Relaxed structures: amorphous SiO2/HfO2 with an oxide layer of 75% Gd and 25% Ti

Each slab has the added oxide between SiO2 below and HfO2 above. Learned potentials melted, quenched and relaxed it. DFT then relaxed only its middle, for up to 12 steps.

A slab (Gd6Hf24O109Si24Ti2), relaxed in r2SCAN:
165
Lattice="10.5 0 0 0 10.5 0 0 0 29" pbc="T T F"
O 7.487 4.775 5.092
O 4.785 4.361 5.201
O 6.222 2.207 5.364
O 9.976 4.324 5.526
O 2.153 3.563 5.561
O 9.567 6.902 5.557
Si 6.265 3.812 5.65
O 1.538 8.068 5.777
O 0.274 1.742 5.851
Si 8.825 5.439 5.855
O 9.984 9.557 5.946
O 6.051 10.086 5.924
O 8.296 1.01 6.018
Si 0.625 3.317 6.095
Si 3.409 4.463 6.084
O 2.889 5.972 6.106
O 4.306 8.141 6.181
Si 6.728 1.001 6.348
Si 10.488 8.053 6.295
Si 9.77 0.587 6.439
Si 2.859 7.511 6.546
Si 5.507 8.925 6.927
O 6.395 3.799 7.271
O 8.242 5.737 7.341
O 6.797 7.999 7.365
O 0.604 3.731 7.65
O 3.838 4.085 7.618
O 0.049 7.833 7.947
O 9.853 0.628 8.046
O 6.477 1.127 7.976
O 2.609 7.785 8.13
Si 7.15 6.618 8.159
O 4.895 9.647 8.246
Si 5.287 4.387 8.28
O 5.663 5.964 8.346
Si 1.272 8.03 9.002
Si 5.801 0.172 9.118
Si 0.656 3.244 9.174
O 1.313 1.749 9.271
Si 0.285 0.47 9.379
O 1.094 9.56 9.55
O 7.558 7.169 9.656
O 9.654 3.186 9.777
O 5.338 3.824 9.773
O 6.784 9.729 10.022
O 4.839 1.053 10.076
O 1.515 4.244 10.113
O 1.321 6.943 10.221
O 5.012 7.699 10.438
Si 6.579 8.18 10.536
O 9.819 0.722 10.653
Si 1.883 5.601 10.946
Si 9.245 2.228 11.045
O 3.532 5.451 10.978
Si 4.76 4.363 11.171
O 7.674 2.261 11.372
Si 4.183 1.371 11.492
O 2.634 1.07 11.76
O 4.253 2.974 11.899
O 5.723 5.235 12.093
Ti 4.964 7.025 12.197
O 6.63 7.956 12.166
O 9.993 2.718 12.418
O 1.414 5.354 12.473
O 4.881 0.346 12.617
O 3.19 7.753 12.634
Gd 1.793 3.076 12.992
Gd 2.784 9.801 13.235
Gd 7.747 2.408 13.5
O 7.233 10.402 13.884
Si 5.632 0.261 14.121
O 1.453 1.071 14.052
O 4.785 6.684 14.192
Gd 2.449 6.296 14.365
O 5.601 1.838 14.532
O 3.229 4.214 14.47
O 9.25 1.075 14.643
O 4.867 9.49 14.79
Si 0.273 1.55 15.016
O 7.398 3.962 14.999
O 1.736 9.01 15.037
O 0.292 3.147 15.072
Si 8.247 10.366 15.208
O 9.154 9.095 15.519
Gd 5.229 3.897 15.595
Ti 5.111 7.607 15.722
O 10.481 6.4 15.92
Gd 9.25 4.487 16.073
O 6.508 6.562 16.149
O 7.295 0.504 16.318
O 3.45 6.862 16.307
Si 1.788 10.021 16.281
O 0.523 0.665 16.39
O 3.105 0.334 16.597
Hf 10.045 7.964 16.915
O 5.234 2.488 17.649
O 1.281 9.12 17.559
O 9.063 2.691 17.711
O 8.272 7.927 17.784
O 5.179 5.085 17.92
O 8.455 5.247 17.949
O 5.17 7.766 17.915
O 1.972 5.028 18.01
Hf 7.001 1.096 18.227
O 1.762 2.117 18.248
Hf 6.87 6.502 18.23
O 5.304 10.49 18.203
O 8.801 0.038 18.332
Hf 3.666 1.277 18.301
Hf 3.494 6.244 18.265
Hf 10.398 1.349 18.456
O 10.355 7.957 19.209
O 7.068 2.674 19.518
Hf 5.319 3.784 19.52
Hf 8.816 3.99 19.508
O 3.217 7.834 19.503
Hf 5.119 9.019 19.524
Hf 1.717 3.808 19.556
Hf 1.542 8.924 19.65
Hf 8.552 8.973 19.58
O 3.639 2.692 19.763
O 6.845 7.867 19.818
O 3.321 10.371 19.84
O 10.401 2.672 19.89
O 10.49 5.104 20.037
O 3.575 5.174 20.038
O 6.918 5.193 19.98
O 6.948 10.39 20.006
O 0.193 10.46 20.004
O 1.722 3.999 21.648
O 5.224 3.996 21.647
O 8.719 3.998 21.645
O 5.22 9.248 21.646
O 8.721 9.247 21.649
O 1.726 9.249 21.652
O 1.721 1.277 21.844
O 5.22 1.276 21.845
O 8.721 1.274 21.843
O 1.722 6.527 21.843
O 5.222 6.525 21.84
O 8.722 6.526 21.843
Hf 3.47 0.162 22.134
Hf 6.969 0.163 22.131
Hf 10.471 0.164 22.133
Hf 3.471 5.413 22.129
Hf 6.971 5.413 22.129
Hf 10.471 5.414 22.13
Hf 1.721 2.75 23.233
Hf 5.221 2.75 23.233
Hf 8.72 2.751 23.23
Hf 1.723 7.998 23.235
Hf 5.222 7.999 23.231
Hf 8.722 7.999 23.234
O 3.472 4.045 23.605
O 6.971 4.047 23.607
O 10.468 4.046 23.604
O 3.475 9.294 23.611
O 6.969 9.296 23.605
O 10.47 9.295 23.608
O 3.469 1.603 23.66
O 6.971 1.604 23.655
O 10.47 1.605 23.658
O 3.473 6.852 23.656
O 6.972 6.854 23.655
O 10.473 6.854 23.657

A slab (Gd6Hf24O109Si24Ti2), relaxed in r2SCAN:
165
Lattice="10.5 0 0 0 10.5 0 0 0 29" pbc="T T F"
O 8.751 1.072 5.107
O 0.899 1.515 5.224
O 9.747 3.645 5.314
O 7.981 8.925 5.384
O 6.188 0.344 5.585
O 3.649 1.097 5.639
O 9.071 6.394 5.591
Si 9.928 2.061 5.694
Si 7.746 10.481 5.824
O 7.373 4.471 5.963
Si 8.949 4.845 6.096
Si 2.13 1.106 6.222
Si 8.864 7.868 6.266
O 10.311 8.581 6.345
Si 5.07 1.144 6.437
O 5.533 2.681 6.603
O 1.906 10.106 6.799
Si 6.373 3.944 7.114
O 9.815 1.931 7.323
O 8.029 0.079 7.43
O 2.064 2.247 7.355
O 5.334 5.141 7.455
Si 0.784 9.171 7.482
O 9.45 4.824 7.653
O 8.181 7.773 7.751
O 4.922 0.519 7.937
O 1.421 7.861 8.168
Si 9.256 0.728 8.262
O 7.304 3.575 8.407
O 10.433 10.126 8.494
O 3.167 4.187 8.604
Si 4.35 5.271 8.723
Si 2.384 2.801 8.819
O 3.718 6.763 8.803
Si 8.425 4.657 8.924
O 1.111 5.647 9.16
Si 2.134 6.921 9.234
O 7.565 5.95 9.341
Si 7.83 7.547 9.311
Si 4.374 0.583 9.446
O 3.079 1.54 9.565
O 8.787 1.246 9.723
O 1.097 3.118 9.749
O 6.569 8.46 9.733
O 4.178 9.551 9.972
O 5.19 5.011 10.061
O 9.415 4.471 10.248
Si 0.578 4.566 10.223
O 5.437 1.335 10.42
O 8.993 7.75 10.429
O 2.23 7.24 10.8
Si 5.345 8.72 10.79
Si 8.842 1.032 11.338
O 4.961 7.314 11.431
Si 5.175 5.681 11.556
O 1.056 5.059 11.705
O 9.205 10.015 11.675
Si 5.843 0.911 11.931
Si 9.205 8.435 11.938
O 3.649 5.184 12.043
Si 2.314 6.174 12.037
O 5.742 9.774 11.979
O 7.415 1.328 12.09
O 9.859 2.031 12.071
O 6.521 5.317 12.303
O 0.074 7.822 12.484
Gd 8.705 5.588 12.607
O 8.051 7.828 12.934
O 5.165 1.688 13.189
O 2.338 6.965 13.384
O 8.737 3.789 13.645
Si 9.683 2.525 13.659
O 0.726 2.488 14.153
Gd 2.987 3.132 14.274
O 0.029 5.742 14.297
Hf 0.846 7.815 14.427
Ti 6.809 1.61 14.51
O 8.844 1.453 14.594
O 9.902 9.243 14.752
O 6.441 10.404 14.844
O 3.973 4.986 14.928
O 2.116 9.333 14.962
Gd 7.755 8.563 15.13
Gd 0.611 0.459 15.369
O 2.8 1.429 15.549
Gd 4.176 9.934 15.719
O 6.029 2.34 15.869
O 5.666 8.067 15.932
O 1.957 6.795 15.985
Ti 0.084 5.358 16.068
Si 3.051 5.524 16.092
O 9.392 6.976 16.118
O 1.947 4.287 16.216
O 9.946 3.796 16.759
O 3.729 6.066 17.529
O 4.285 0.795 17.644
O 0.315 1.115 17.561
O 7.656 8.83 17.563
Gd 2.426 2.298 17.663
O 4.226 3.526 17.726
O 3.842 8.711 17.697
O 0.511 8.793 17.723
O 7.582 1.05 17.759
O 7.448 3.566 17.824
O 0.473 6.184 17.894
O 7.46 6.36 17.892
Hf 5.861 7.663 17.851
Hf 5.823 2.352 18.034
Hf 9.109 2.398 18.008
Hf 2.152 7.622 18.124
Hf 9.25 7.573 18.089
Hf 7.545 10.215 19.245
Hf 0.494 10.264 19.247
O 2.129 3.874 19.254
Hf 4.024 4.869 19.272
Hf 7.438 4.949 19.294
O 5.802 9.095 19.306
Hf 3.993 10.16 19.294
Hf 0.488 4.928 19.427
O 9.342 3.798 19.456
O 9.263 9.117 19.508
O 2.272 1.057 19.621
O 5.753 3.802 19.625
O 5.561 6.337 19.597
O 2.206 9.081 19.552
O 5.768 1.098 19.73
O 9.289 1.138 19.713
O 2.269 6.387 19.749
O 9.238 6.351 19.768
O 0.494 5.224 21.383
O 3.986 5.217 21.381
O 7.488 5.218 21.378
O 0.487 10.474 21.378
O 3.988 10.469 21.376
O 7.492 10.467 21.377
O 0.49 2.502 21.569
O 3.989 2.495 21.573
O 7.491 2.494 21.572
O 0.491 7.75 21.572
O 3.989 7.744 21.575
O 7.491 7.744 21.573
Hf 2.237 1.383 21.858
Hf 5.739 1.381 21.86
Hf 9.241 1.382 21.862
Hf 2.239 6.631 21.867
Hf 5.739 6.631 21.864
Hf 9.242 6.633 21.863
Hf 0.491 3.968 22.964
Hf 3.989 3.966 22.964
Hf 7.49 3.966 22.962
Hf 0.491 9.22 22.962
Hf 3.991 9.217 22.961
Hf 7.492 9.217 22.962
O 2.238 0.012 23.331
O 5.739 0.01 23.333
O 9.238 0.01 23.337
O 2.24 5.261 23.343
O 5.738 5.259 23.336
O 9.237 5.26 23.334
O 2.238 2.818 23.388
O 5.74 2.818 23.386
O 9.242 2.818 23.39
O 2.24 8.071 23.391
O 5.74 8.069 23.387
O 9.242 8.069 23.389

A slab (Gd6Hf24O109Si24Ti2), relaxed in r2SCAN:
165
Lattice="10.5 0 0 0 10.5 0 0 0 30" pbc="T T F"
O 8.5 3.417 5.301
O 6.526 1.433 5.819
Si 7.221 2.867 6.22
O 3.839 0.305 6.389
O 5.876 3.805 6.433
Si 9.366 3.855 6.69
Si 5.399 0.698 6.785
O 9.153 5.465 6.843
O 0.466 3.497 6.91
O 6.089 9.77 7.053
O 1.533 9.385 7.24
Si 2.679 0.043 7.536
O 3.312 3.668 7.533
O 8.234 2.994 7.573
O 7.688 7.738 7.631
Si 4.943 3.433 7.744
O 1.906 1.447 7.768
Si 1.785 3.06 7.835
O 5.182 1.82 7.976
Si 8.811 6.591 7.963
O 10.291 7.312 8.156
Si 6.584 8.789 8.22
Si 1.046 8.331 8.419
O 5.242 8.067 8.843
O 5.672 4.279 8.924
O 2.461 7.602 8.862
O 3.459 9.999 8.883
O 8.081 5.749 9.161
O 1.367 3.552 9.332
O 7.314 9.8 9.269
Si 3.756 8.474 9.414
O 0.505 9.265 9.633
Si 6.866 4.918 9.837
O 9.881 2.474 10.718
Si 0.612 3.54 10.739
O 7.589 3.823 10.727
O 0.029 5.051 10.707
O 9.567 7.463 10.793
Si 7.337 10.308 10.796
O 7.367 1.397 10.88
O 6.166 5.933 10.864
O 3.864 8.552 11.038
Si 10.088 8.982 10.968
Si 8.365 2.574 11.319
O 8.819 9.9 11.279
Si 9.859 6.134 11.642
O 6.095 9.771 11.68
O 1.575 3.406 12.029
Si 4.517 9.599 12.132
O 3.639 0.412 12.216
O 4.037 6.021 12.271
Si 5.622 5.986 12.363
O 0.308 9.043 12.439
O 8.643 5.673 12.501
O 0.616 6.554 12.729
O 8.521 2.682 12.931
O 6.392 7.231 13.093
Gd 2.42 5.201 13.246
Gd 2.38 1.644 13.423
O 6.098 4.707 13.379
O 3.744 3.464 13.593
Si 0.361 7.939 13.623
O 4.613 9.039 13.726
O 0.268 1.351 13.765
Si 9.612 2.362 14.13
Si 5.215 3.569 14.186
O 6.031 2.247 14.476
Gd 8.327 5.231 14.518
Ti 6.216 8.392 14.468
O 1.496 8.409 14.618
O 10.007 3.824 14.693
O 9.701 7.373 14.692
O 7.599 9.611 14.67
O 3.675 6.362 14.958
O 8.633 1.562 15.258
O 3.004 1.54 15.584
O 6.966 6.783 15.589
Si 8.485 0.004 15.704
O 5.054 4.17 15.773
Gd 3.119 8.346 15.952
Si 3.85 5.25 16.106
O 2.434 4.528 16.268
O 5.404 8.594 16.29
O 9.824 9.821 16.273
Gd 6.544 2.262 16.534
Hf 10.215 7.853 16.629
O 7.864 4.059 16.664
Si 3.01 0.988 17.047
O 7.583 0.296 17.085
O 1.535 7.22 17.113
Ti 6.533 7.425 17.179
O 2.067 10.123 17.154
O 8.24 8.172 17.448
O 4.4 6.05 17.459
O 9.688 6.022 17.505
O 4.589 0.718 17.555
Gd 1.312 5.107 18.008
O 2.355 1.639 18.447
Hf 8.429 4.753 18.352
O 6.743 6.085 18.675
Hf 8.394 9.851 18.702
O 6.388 3.439 18.751
O 10.091 3.686 18.798
O 10.318 8.743 18.774
O 6.4 8.685 18.894
O 3.194 4.089 18.991
Hf 4.97 4.916 19.103
O 3.217 9.169 19.12
Hf 1.292 10.287 19.11
O 9.854 0.739 19.213
Hf 5.041 10.186 19.263
O 6.965 0.608 19.613
O 1.464 6.543 19.966
Hf 2.956 2.542 20.304
O 8.61 6.312 20.298
O 4.784 6.489 20.334
O 4.61 1.28 20.375
Hf 6.471 2.342 20.445
Hf 10.239 2.439 20.354
Hf 6.801 7.408 20.401
Hf 10.223 7.509 20.4
Hf 3.101 7.703 20.447
O 1.438 1.154 20.615
O 8.372 8.849 20.719
O 8.326 3.221 20.79
O 1.313 3.662 20.903
O 4.924 3.737 20.888
O 1.339 8.941 20.883
O 4.925 8.935 20.953
O 3.112 2.469 22.506
O 6.609 2.473 22.509
O 10.115 2.477 22.505
O 3.114 7.721 22.497
O 6.614 7.725 22.502
O 10.113 7.727 22.506
O 3.113 4.995 22.694
O 6.615 5 22.696
O 10.112 5.004 22.703
O 3.115 10.248 22.7
O 6.616 10.252 22.695
O 10.115 10.253 22.692
Hf 1.36 3.885 22.988
Hf 4.863 3.88 22.988
Hf 8.364 3.887 22.99
Hf 1.364 9.135 22.984
Hf 4.865 9.134 22.984
Hf 8.365 9.136 22.984
Hf 3.114 1.218 24.091
Hf 6.615 1.218 24.09
Hf 10.116 1.22 24.086
Hf 3.115 6.468 24.081
Hf 6.615 6.471 24.085
Hf 10.114 6.474 24.091
O 1.363 0.07 24.513
O 4.867 0.071 24.512
O 8.365 0.07 24.512
O 1.36 2.512 24.463
O 4.86 2.513 24.466
O 8.366 2.512 24.46
O 1.366 5.323 24.514
O 4.864 5.322 24.508
O 8.362 5.324 24.519
O 1.366 7.764 24.457
O 4.863 7.763 24.456
O 8.364 7.765 24.458

A slab (Gd6Hf24O109Si24Ti2), relaxed in r2SCAN:
165
Lattice="10.5 0 0 0 10.5 0 0 0 29" pbc="T T F"
O 1.021 2.878 5.221
O 8.848 3.365 5.2
O 8.934 8.699 5.348
O 9.662 0.844 5.351
O 3.728 3.622 5.386
O 1.872 5.429 5.407
O 8.555 5.945 5.43
O 5.6 1.878 5.689
Si 10.038 2.383 5.74
O 6.349 4.383 5.682
Si 2.183 3.877 5.816
Si 7.954 4.515 5.947
O 3.03 7.819 6.035
Si 5.149 3.364 6.134
Si 9.135 7.288 6.149
Si 8.817 10.15 6.083
O 4.617 9.996 6.203
O 7.244 10.468 6.199
O 0.26 7.228 6.327
Si 1.817 6.752 6.362
Si 5.798 0.552 6.579
Si 4.233 8.568 6.869
O 5.679 7.827 7.064
O 10.024 2.492 7.368
O 2.139 3.711 7.437
O 8.223 7.359 7.508
O 8.171 4.303 7.562
O 9.385 9.998 7.584
O 4.959 3.397 7.762
O 2.187 6.271 7.874
O 5.723 0.973 8.161
Si 6.803 7.678 8.233
Si 9.48 3.697 8.31
O 0.044 4.913 8.413
O 3.749 8.803 8.383
O 1.15 9.013 8.381
Si 1.66 4.864 8.469
Si 5.207 2.273 8.896
Si 10.202 9.527 8.865
O 6.933 9.026 9.148
O 6.391 6.489 9.246
Si 2.471 8.843 9.358
O 0.159 0.555 9.46
O 3.754 2.089 9.554
O 8.979 3.156 9.761
O 6.364 2.861 9.934
O 2.16 4.38 9.893
O 7.941 0.723 10.13
O 9.598 8.71 10.086
O 2.553 7.579 10.379
O 2.441 10.178 10.362
Si 7.848 2.265 10.518
Si 2.891 3.079 10.515
Si 6.982 9.921 10.5
Si 1.127 0.627 10.724
Gd 5.784 5.051 10.703
O 5.559 10.49 10.937
O 1.789 2.063 11.157
O 4.007 3.759 11.428
O 7.702 9.261 11.854
O 0.301 0.036 11.992
Si 2.314 7.56 12.027
Ti 9.762 9.022 11.984
O 7.818 2.572 12.093
O 0.656 7.802 12.161
Gd 4.048 0.177 12.428
O 5.98 5.147 12.736
O 2.458 6.119 12.749
O 3.104 8.758 12.714
O 9.979 2.959 13.526
O 8.912 5.788 13.533
Si 8.452 2.388 13.62
Gd 3.722 4.237 13.583
O 3.799 1.962 13.831
O 9.351 8.826 13.795
O 8.561 0.82 14.019
Gd 0.341 6.46 14.037
Hf 7.217 9.318 13.999
O 5.475 10.239 14.078
Hf 7.162 5.589 14.326
O 6.711 7.515 14.365
O 1.719 3.902 14.492
Si 0.565 2.809 14.73
O 7.622 3.273 14.714
O 0.768 1.22 15.024
O 4.979 5.139 15.175
O 0.903 8.668 15.325
Hf 9.989 10.195 15.361
Gd 4.346 0.928 15.655
O 2.827 6.921 15.934
O 7.917 9.761 15.855
O 10.364 3.353 16.137
O 10.393 6.167 16.133
Si 2.114 8.318 16.341
O 7.375 5.329 16.351
Ti 4.322 6.013 16.549
O 3.178 9.561 16.488
O 5.758 2.19 16.612
Hf 7.331 3.183 16.917
Si 10.429 4.796 16.873
O 10.012 10.278 17.378
O 2.913 1.475 17.577
O 3.852 4.654 17.729
O 5.436 6.897 17.689
Hf 7.786 9.989 17.823
O 8.267 1.581 17.871
O 9.125 4.586 17.882
O 1.635 8.309 17.925
O 1.111 4.797 18.041
O 8.384 8.012 17.985
Hf 7.63 6.172 18.218
Hf 2.553 3.216 18.365
Hf 2.518 10.166 18.44
O 6.595 4.243 18.539
O 6.025 9.51 18.46
Gd 10.245 8.351 19.214
Hf 9.887 1.197 19.304
O 0.876 2.667 19.315
Hf 5.003 4.915 19.533
Hf 5.141 8.077 19.526
O 0.943 10.377 19.537
Hf 10.207 4.405 19.616
O 9.246 6.26 19.797
O 3.7 9.591 19.844
O 8.775 10.054 19.808
O 3.696 3.284 19.917
O 3.787 6.514 19.926
O 6.452 6.514 19.88
O 8.966 2.951 20.007
O 4.925 1.209 21.598
O 10.172 1.206 21.579
O 4.922 4.708 21.598
O 10.172 4.701 21.583
O 4.925 8.203 21.597
O 10.172 8.207 21.581
O 2.397 1.205 21.785
O 7.643 1.202 21.782
O 2.398 4.702 21.788
O 7.643 4.704 21.776
O 2.399 8.207 21.787
O 7.644 8.202 21.773
Hf 3.514 2.953 22.084
Hf 8.761 2.954 22.061
Hf 3.515 6.455 22.081
Hf 8.763 6.453 22.06
Hf 3.513 9.956 22.08
Hf 8.761 9.953 22.059
Hf 0.92 1.203 23.169
Hf 6.179 1.202 23.18
Hf 0.924 4.7 23.171
Hf 6.18 4.703 23.177
Hf 0.924 8.204 23.168
Hf 6.181 8.2 23.175
O 10.13 2.953 23.535
O 10.131 6.454 23.535
O 10.128 9.959 23.534
O 2.072 2.951 23.605
O 4.885 2.957 23.557
O 7.328 2.954 23.593
O 2.07 6.453 23.597
O 4.884 6.455 23.557
O 7.328 6.453 23.591
O 7.327 9.947 23.594
O 2.069 9.954 23.601
O 4.884 9.956 23.552

A slab (Gd6Hf24O109Si24Ti2), relaxed in r2SCAN:
165
Lattice="10.5 0 0 0 10.5 0 0 0 29" pbc="T T F"
O 0.058 4.29 5.181
O 0.013 8.662 5.173
O 9.067 2.102 5.289
O 8.322 10.027 5.252
O 1.52 6.485 5.424
O 8.272 7.332 5.447
O 2.605 4.09 5.546
O 2.578 8.879 5.513
O 6.614 1.457 5.571
O 8.034 4.657 5.643
Si 9.26 3.594 5.85
Si 9.034 8.709 5.822
Si 8.101 0.973 5.926
Si 1.323 4.971 5.921
Si 1.286 8.006 5.901
O 4.821 10.1 5.936
O 4.25 2.17 6.03
O 4.728 7.453 6.067
Si 5.319 1.043 6.426
O 4.949 4.838 6.369
Si 3.943 8.838 6.363
Si 3.852 3.66 6.458
Si 8.076 6.075 6.45
Si 5.199 6.271 7.073
O 6.773 6.34 7.334
O 9.126 8.83 7.447
O 8.233 0.871 7.548
O 9.481 3.463 7.467
O 1.112 4.947 7.549
O 9.29 6.03 7.532
O 1.049 8.034 7.514
O 3.565 8.89 7.942
O 5.707 0.946 8.016
O 3.523 3.583 8.018
Si 10.117 4.784 8.171
Si 10.39 8.672 8.45
O 4.507 6.543 8.52
O 0.19 10.282 8.554
Si 7.152 0.854 8.767
O 1.491 1.993 8.795
Si 4.051 7.952 9.166
Si 2.728 2.993 9.281
O 7.53 2.361 9.437
Si 0.579 0.882 9.652
O 9.618 4.482 9.695
O 10.267 8.049 9.932
O 5.382 8.51 9.899
O 7.258 10.394 10.028
O 2.091 4.26 10.115
Si 8.784 3.011 10.247
O 9.922 1.84 10.284
O 3.77 2.269 10.284
O 2.928 7.717 10.304
O 1.028 10.295 10.863
O 7.264 6.849 10.981
Si 6.065 7.843 11.224
Si 0.025 9.028 11.305
O 8.335 3.659 11.633
Gd 9.06 5.946 11.61
O 9.147 9.791 11.6
Si 7.641 10.279 11.612
Si 2.075 4.5 11.714
Si 4.023 2.322 11.919
Si 3.252 7.372 11.883
O 4.857 7.235 12.113
O 6.599 9.108 12.143
O 0.512 4.647 12.166
O 2.711 5.89 12.184
O 3.822 0.748 12.369
O 5.357 2.953 12.457
O 2.712 3.215 12.455
O 0.06 7.9 12.456
O 7.488 0.831 12.791
O 2.654 8.551 12.777
O 1.036 0.061 13.648
Gd 7.238 2.871 13.626
Ti 2.906 10.256 13.552
Si 10.444 4.45 13.704
O 8.996 5.149 13.704
O 10.415 2.849 13.971
Gd 6.389 9.781 14.45
O 0.9 5.25 14.729
O 8.19 8.316 14.705
Gd 10.425 8.823 14.699
O 4.153 9.419 14.733
O 2.783 1.277 14.864
Ti 0.927 1.576 14.87
O 5.796 1.279 15.026
O 4.11 3.85 15.575
O 8.023 2.93 15.652
O 10.292 0.456 15.788
O 3.919 6.27 15.911
Hf 2.376 4.949 16.04
O 1.71 8.351 15.981
Hf 4.344 1.984 16.093
O 1.285 3.114 16.238
Hf 3.659 8.199 16.257
O 6.782 5.628 16.393
O 6.084 8.676 16.438
Hf 7.733 7.388 16.47
Gd 9.405 3.972 16.682
O 9.395 8.732 16.988
Hf 5.17 4.889 17.259
O 5.63 2.809 17.45
O 9.325 6.228 17.424
O 1.616 6.139 17.527
O 3.048 1.314 17.601
Hf 9.685 0.2 17.678
O 3.137 4.139 17.896
O 10.201 2.121 17.953
O 3.837 9.03 18.032
O 7.731 0.539 18.2
Hf 0.348 7.673 18.173
Hf 1.636 2.673 18.31
O 4.461 6.304 18.481
O 7.197 7.432 18.473
O 0.719 9.693 18.532
O 8.282 4.017 18.654
Gd 6.151 9.312 18.671
Hf 7.041 2.483 18.837
Hf 2.999 10.442 19.181
Hf 2.757 5.728 19.292
Hf 8.283 6.038 19.354
O 4.919 0.5 19.572
O 5.853 4.143 19.597
O 1.625 1.346 19.744
O 1.316 4.19 19.687
O 9.64 7.447 19.739
O 1.566 7.165 19.923
O 7.1 1.76 20.688
O 9.756 2.128 20.929
O 2.24 9.771 20.926
O 9.423 5.335 21.012
O 7.217 6.487 21.082
O 7.389 9.317 21.138
O 3.8 5.701 21.198
O 4.705 9.075 21.279
Hf 0.308 3.87 21.444
Hf 5.734 0.421 21.547
Hf 0.593 0.524 21.479
Hf 5.292 4.182 21.465
O 4.597 2.26 21.62
Hf 0.2 7.131 21.701
O 10.242 9.1 21.816
O 1.62 2.42 21.971
Hf 5.871 7.604 22.227
Hf 8.291 2.106 22.39
O 1.236 5.326 22.45
O 6.925 3.601 22.511
Hf 8.08 5.413 22.607
Hf 3.079 9.24 22.682
Hf 8.464 9.384 22.848
O 5.802 5.676 22.913
O 1.783 7.654 22.908
O 9.612 0.656 23
O 9.388 3.794 23.032
Hf 3.09 5.914 23.013
O 7.114 0.562 23.055
Hf 3.206 2.011 23.052
O 9.163 7.073 23.093
O 1.885 0.303 23.212
O 4.398 0.321 23.173
O 4.168 7.626 23.446
O 3.537 3.961 23.527
O 6.93 8.362 23.62
